Relaxed structures: Cmcm ZrSi(001) on R-3m Cs2O(0001)

4 cells of ZrSi(001) on 5 of Cs2O(0001), with [3-10] along [10-10]; the film is strained by +4.5% and −4.3% in the plane and +0.4% along its normal. The learned potential PET-MAD placed the film on the substrate, for up to three pairs of terminations. DFT then relaxed up to 6 Å on each side of the interface, with the rest of the substrate held and the rest of the film rigid, and the same atoms of each slab alone.

The interface (30 Cs, 15 O, 28 Si and 28 Zr atoms), relaxed in r2SCAN+rVV10:
101
Lattice="0 7.1961 0 -10.3866 -3.598 0 0 0 44.8" pbc="T T F"
Cs -10.381 -3.596 7.221
Cs -8.304 0.002 7.221
Cs -4.149 0.002 7.221
Cs -6.226 3.6 7.221
Cs -2.072 3.6 7.221
O -6.233 -1.184 8.772
O -8.311 2.414 8.772
O -4.156 2.414 8.772
O -0.001 2.414 8.772
O -2.079 6.012 8.772
Cs -8.302 -2.397 10.239
Cs -10.379 1.201 10.239
Cs -6.225 1.201 10.239
Cs -2.07 1.201 10.239
Cs -4.147 4.799 10.239
Cs -6.232 -1.199 13.553
Cs -8.309 2.399 13.553
Cs -4.155 2.399 13.553
Cs 0 2.399 13.553
Cs -2.077 5.997 13.553
O -8.309 -2.399 15.07
O -6.232 1.199 15.07
O -2.077 1.199 15.07
O -4.155 4.797 15.07
O 0 4.797 15.07
Cs -8.309 0 16.587
Cs -4.155 0 16.587
Cs 0 0 16.587
Cs -6.232 3.598 16.587
Cs -2.077 3.598 16.587
Cs -10.371 1.215 19.816
Cs -2.059 1.201 19.811
Cs -8.318 -2.375 19.883
Cs -6.283 1.214 19.904
Cs -4.18 4.794 19.854
O -4.17 0.008 21.227
O -2.046 3.605 21.202
O -10.368 -3.591 21.3
O -8.367 0.024 21.388
O -6.29 3.618 21.36
Cs -4.081 2.354 22.844
Cs -2.02 6.034 22.818
Cs -6.203 -1.297 22.931
Cs -8.361 2.36 22.943
Cs -0.007 2.451 22.873
Si -8.195 -1.211 26.225
Si -3.007 0.593 26.21
Si -5.606 3.296 26.215
Si -0.404 5.082 26.218
Zr -5.9 0.561 26.426
Zr -0.706 2.357 26.426
Zr -8.495 3.26 26.427
Zr -3.305 5.056 26.429
Zr -6.313 -2.04 28.15
Zr -1.123 -0.244 28.139
Zr -8.91 0.657 28.146
Zr -3.719 2.456 28.142
Si -9.297 -2.144 28.183
Si -4.103 -0.342 28.18
Si -6.698 2.357 28.181
Si -1.507 4.151 28.181
Si -2.914 0.668 30.05
Si -8.108 -1.131 30.053
Zr -5.902 0.563 30.057
Zr -0.709 2.361 30.059
Zr -8.499 3.26 30.059
Si -5.511 3.366 30.052
Zr -3.305 5.06 30.057
Si -0.318 5.165 30.05
Si -9.308 -2.136 31.937
Zr -6.306 -2.046 31.935
Si -4.115 -0.337 31.937
Zr -1.113 -0.247 31.935
Zr -8.903 0.653 31.935
Si -6.712 2.361 31.937
Zr -3.709 2.452 31.935
Si -1.518 4.16 31.937
Si -8.115 -1.137 33.803
Zr -5.925 0.556 33.799
Si -2.922 0.662 33.803
Zr -0.732 2.354 33.799
Zr -8.522 3.254 33.799
Si -5.518 3.36 33.803
Zr -3.328 5.053 33.799
Si -0.325 5.159 33.803
Si -9.295 -2.142 35.672
Zr -6.312 -2.04 35.703
Si -4.102 -0.343 35.672
Zr -1.119 -0.241 35.703
Zr -8.909 0.659 35.703
Si -6.698 2.356 35.672
Zr -3.716 2.458 35.703
Si -1.505 4.155 35.672
Zr -5.906 0.551 37.441
Zr -0.713 2.35 37.441
Zr -8.503 3.25 37.441
Zr -3.309 5.049 37.441
Si -8.241 -1.223 37.62
Si -3.048 0.576 37.62
Si -5.645 3.274 37.62
Si -0.451 5.073 37.62

The strained slab of Cmcm ZrSi(001) alone (28 Si and 28 Zr atoms), relaxed in r2SCAN+rVV10:
56
Lattice="0 7.1961 0 -10.3866 -3.598 0 0 0 25.6" pbc="T T F"
Si -8.189 -1.204 7.09
Si -2.996 0.595 7.09
Si -5.592 3.294 7.09
Si -0.399 5.093 7.09
Zr -5.882 0.571 7.288
Zr -0.689 2.37 7.288
Zr -8.479 3.27 7.288
Zr -3.286 5.069 7.288
Si -9.284 -2.137 9.048
Zr -6.305 -2.034 9.016
Si -4.091 -0.337 9.048
Zr -1.112 -0.234 9.016
Zr -8.902 0.665 9.016
Si -6.688 2.361 9.048
Zr -3.709 2.464 9.016
Si -1.494 4.16 9.048
Si -8.093 -1.122 10.92
Zr -5.885 0.572 10.923
Si -2.9 0.677 10.92
Zr -0.692 2.371 10.923
Zr -8.482 3.27 10.923
Si -5.497 3.376 10.92
Zr -3.289 5.069 10.923
Si -0.303 5.175 10.92
Si -9.291 -2.125 12.803
Zr -6.289 -2.035 12.801
Si -4.098 -0.326 12.803
Zr -1.096 -0.236 12.801
Zr -8.886 0.664 12.801
Si -6.695 2.372 12.803
Zr -3.692 2.463 12.801
Si -1.501 4.171 12.803
Si -8.098 -1.127 14.669
Zr -5.908 0.566 14.665
Si -2.905 0.672 14.669
Zr -0.715 2.365 14.665
Zr -8.505 3.265 14.665
Si -5.501 3.371 14.669
Zr -3.312 5.064 14.665
Si -0.308 5.17 14.669
Si -9.278 -2.131 16.538
Si -4.085 -0.332 16.538
Si -6.681 2.367 16.538
Si -1.488 4.166 16.538
Zr -6.295 -2.029 16.569
Zr -1.102 -0.23 16.569
Zr -8.892 0.67 16.569
Zr -3.699 2.469 16.569
Zr -5.889 0.562 18.306
Zr -0.696 2.361 18.306
Zr -8.486 3.261 18.306
Zr -3.292 5.06 18.306
Si -8.225 -1.212 18.485
Si -3.031 0.587 18.485
Si -5.628 3.285 18.485
Si -0.434 5.084 18.485
